Relaxed structures from a DFT study of Ti substituting for Si at the (101) twin boundary in C54 TiSi2

They can include metastable forms and reference structures, such as a clean host or a free molecule. Learned potentials proposed many of the starting structures, and made any amorphous part.

A bicrystal and its third vector (Si111Ti57), relaxed in r2SCAN:
168
Lattice="8.228 4.885 0 -8.228 4.885 0 0 0 29.0276" pbc="T T T"
Si 2.456 2.67 0
Ti -3.069 2.875 0
Si -0.41 2.877 0
Si -6.571 5.113 0
Si 1.655 5.112 0
Si -3.703 5.319 0
Ti -1.045 5.317 0
Si 4.526 5.32 0
Ti 7.184 5.317 0
Si 2.458 7.555 0
Ti -3.069 7.76 0
Si -0.41 7.761 0
Ti 1.037 1.702 1.984
Ti -5.152 4.144 1.984
Si 0.289 4.142 2.041
Ti 3.076 4.145 1.982
Si -4.403 6.585 2.041
Ti 1.039 6.587 1.983
Si 3.825 6.585 2.041
Si 0.289 9.027 2.042
Si -1.757 1.71 2.069
Si -2.355 4.153 2.07
Si 5.872 4.154 2.069
Si -1.758 6.595 2.07
Si -0.307 0.545 4.137
Si -3.807 2.985 4.136
Ti -1.03 2.984 4.134
Si 1.759 2.958 4.102
Si 4.421 2.987 4.135
Si -5.872 5.401 4.102
Ti -3.084 5.426 4.133
Si -0.306 5.429 4.136
Si 2.356 5.4 4.101
Ti 5.144 5.427 4.133
Si 1.757 7.842 4.103
Ti -1.03 7.87 4.134
Si -2.364 1.821 6.212
Si 0.309 1.809 6.205
Si -4.425 4.247 6.203
Si 3.804 4.249 6.203
Si -1.75 4.263 6.21
Ti 1.029 4.25 6.185
Si 6.479 4.265 6.21
Ti -5.141 6.69 6.182
Si -2.362 6.707 6.206
Si 0.31 6.694 6.206
Ti 3.084 6.688 6.185
Ti 1.027 9.133 6.183
Ti -1.028 0.652 8.297
Ti -3.087 3.083 8.301
Si -0.31 3.09 8.287
Si 2.362 3.083 8.268
Ti 5.14 3.09 8.287
Si -6.475 5.521 8.27
Si -3.799 5.525 8.267
Ti -1.027 5.53 8.293
Si 1.742 5.521 8.274
Si 4.42 5.528 8.279
Si -0.308 7.976 8.277
Si 2.365 7.96 8.272
Ti 1.035 1.922 10.346
Si -4.424 6.783 10.336
Si 0.305 9.245 10.348
Si -1.758 1.934 10.391
Ti -5.141 4.345 10.352
Ti 3.082 4.343 10.369
Si -2.36 4.372 10.372
Si 0.301 4.36 10.365
Si 5.864 4.378 10.367
Si -1.77 6.812 10.356
Ti 1.027 6.798 10.362
Si 3.812 6.783 10.361
Si -0.264 0.799 12.446
Si 4.401 3.146 12.399
Si 1.751 3.197 12.429
Si -5.867 5.626 12.408
Si 2.357 5.622 12.436
Ti -1.016 8.146 12.399
Si 1.767 8.07 12.433
Si -3.809 3.171 12.469
Ti -1.054 3.215 12.522
Ti -3.099 5.606 12.458
Ti 5.183 5.604 12.535
Si -0.374 5.68 12.496
Ti 3.004 2.001 14.514
Si 0.381 2.05 14.514
Si -2.449 2.227 14.514
Si 3.71 4.436 14.513
Ti -7.14 4.492 14.514
Si -4.489 4.473 14.514
Ti 1.067 4.484 14.514
Si -1.67 4.734 14.514
Si 6.768 4.789 14.514
Si 0.325 6.944 14.514
Ti 3.056 6.892 14.513
Ti -2.432 7.341 14.514
Ti -1.054 3.215 16.506
Ti 5.184 5.603 16.493
Si -0.374 5.679 16.532
Si -0.264 0.799 16.581
Si 4.401 3.146 16.629
Si -3.808 3.17 16.558
Si 1.751 3.197 16.598
Si -5.866 5.625 16.619
Ti -3.099 5.606 16.57
Si 2.358 5.621 16.592
Ti -1.015 8.145 16.629
Si 1.766 8.07 16.594
Si -1.757 1.933 18.636
Ti 1.036 1.922 18.681
Ti -5.14 4.345 18.676
Ti 3.082 4.343 18.658
Si -2.36 4.371 18.655
Si 0.302 4.36 18.662
Si 5.864 4.377 18.66
Si -4.424 6.783 18.691
Si -1.769 6.811 18.672
Ti 1.028 6.798 18.666
Si 3.813 6.782 18.666
Si 0.305 9.245 18.679
Ti -1.027 0.651 20.731
Ti -3.086 3.082 20.727
Si -0.31 3.089 20.741
Ti 5.141 3.089 20.741
Ti -1.027 5.529 20.735
Si 4.42 5.528 20.749
Si -0.308 7.975 20.75
Si 2.363 3.083 20.76
Si -6.475 5.521 20.758
Si -3.798 5.524 20.76
Si 1.742 5.521 20.753
Si 2.366 7.96 20.755
Si -2.364 1.82 22.816
Si 0.308 1.809 22.823
Si -4.426 4.247 22.824
Si 3.804 4.249 22.825
Si -1.749 4.262 22.817
Ti 1.029 4.25 22.843
Si 6.48 4.264 22.817
Ti -5.141 6.69 22.846
Si -2.362 6.706 22.821
Si 0.31 6.694 22.822
Ti 3.084 6.688 22.843
Ti 1.028 9.133 22.844
Si -0.307 0.544 24.89
Si -3.807 2.985 24.892
Ti -1.03 2.983 24.893
Si 1.759 2.958 24.926
Si 4.421 2.986 24.893
Si -5.872 5.401 24.926
Ti -3.084 5.426 24.894
Si -0.307 5.429 24.892
Si 2.356 5.401 24.927
Ti 5.145 5.427 24.894
Si 1.757 7.843 24.925
Ti -1.03 7.869 24.894
Si -1.756 1.71 26.958
Ti 1.037 1.702 27.044
Ti -5.152 4.144 27.044
Si 0.289 4.142 26.987
Ti 3.076 4.145 27.046
Si -2.357 4.153 26.958
Si 5.871 4.153 26.958
Si -4.403 6.585 26.987
Si -1.756 6.595 26.958
Ti 1.039 6.587 27.044
Si 3.825 6.585 26.986
Si 0.29 9.027 26.986

A bicrystal and its third vector (Si55Ti29), relaxed in r2SCAN:
84
Lattice="8.228 0 -0.0001 0 4.885 0 -0.0005 -0.0001 29.0655" pbc="T T T"
Si 1.657 0.212 0.001
Si 4.527 0.421 0.002
Ti 7.184 0.419 0.001
Si 2.457 2.655 0.001
Ti 5.161 2.862 0.001
Si 7.82 2.864 0.001
Ti 1.039 1.69 1.98
Si 3.827 1.687 2.039
Si 0.289 4.13 2.04
Ti 3.078 4.132 1.98
Si 6.471 1.698 2.068
Si 5.875 4.141 2.069
Si 2.355 0.506 4.097
Ti 5.146 0.531 4.129
Si 7.925 0.534 4.134
Si 1.761 2.948 4.099
Si 4.421 2.975 4.131
Ti 7.198 2.973 4.13
Si 0.31 1.802 6.198
Ti 3.086 1.794 6.179
Si 5.866 1.81 6.202
Ti 1.031 4.242 6.182
Si 3.805 4.237 6.195
Si 6.482 4.254 6.202
Si 1.749 0.636 8.266
Si 4.423 0.628 8.259
Ti 7.2 0.641 8.283
Si 2.365 3.079 8.264
Ti 5.14 3.074 8.285
Si 7.921 3.083 8.274
Si 3.81 1.876 10.343
Si 0.307 4.358 10.341
Ti 1.035 1.917 10.35
Si 6.458 1.927 10.358
Ti 3.093 4.326 10.37
Si 5.862 4.369 10.355
Si 2.364 0.73 12.422
Si 7.903 0.836 12.433
Si 4.406 3.114 12.41
Si 1.762 3.193 12.435
Ti 7.216 3.291 12.4
Ti 5.158 0.683 12.512
Si 6.742 0.089 14.534
Ti 2.961 1.986 14.534
Si 0.274 2.07 14.534
Ti 5.79 2.63 14.535
Ti 1.076 4.492 14.534
Si 3.725 4.451 14.535
Si 2.363 0.73 16.646
Ti 5.157 0.683 16.557
Si 7.902 0.836 16.635
Si 1.761 3.193 16.633
Si 4.405 3.113 16.659
Ti 7.215 3.291 16.668
Ti 1.035 1.917 18.718
Si 3.809 1.876 18.726
Si 6.457 1.926 18.711
Ti 3.092 4.326 18.699
Si 0.305 4.358 18.727
Si 5.86 4.369 18.714
Si 1.748 0.635 20.802
Si 4.422 0.628 20.809
Ti 7.199 0.64 20.785
Si 2.364 3.079 20.804
Ti 5.139 3.073 20.783
Si 7.92 3.082 20.794
Si 0.309 1.801 22.871
Ti 3.085 1.793 22.889
Si 5.865 1.81 22.867
Ti 1.03 4.242 22.886
Si 3.804 4.237 22.874
Si 6.481 4.253 22.867
Ti 5.145 0.53 24.94
Si 7.923 0.533 24.934
Si 4.42 2.974 24.938
Ti 7.197 2.973 24.939
Si 2.354 0.506 24.972
Si 1.76 2.948 24.969
Si 3.826 1.687 27.029
Si 6.47 1.698 27
Si 0.288 4.13 27.028
Si 5.874 4.141 27
Ti 1.038 1.69 27.088
Ti 3.077 4.132 27.088
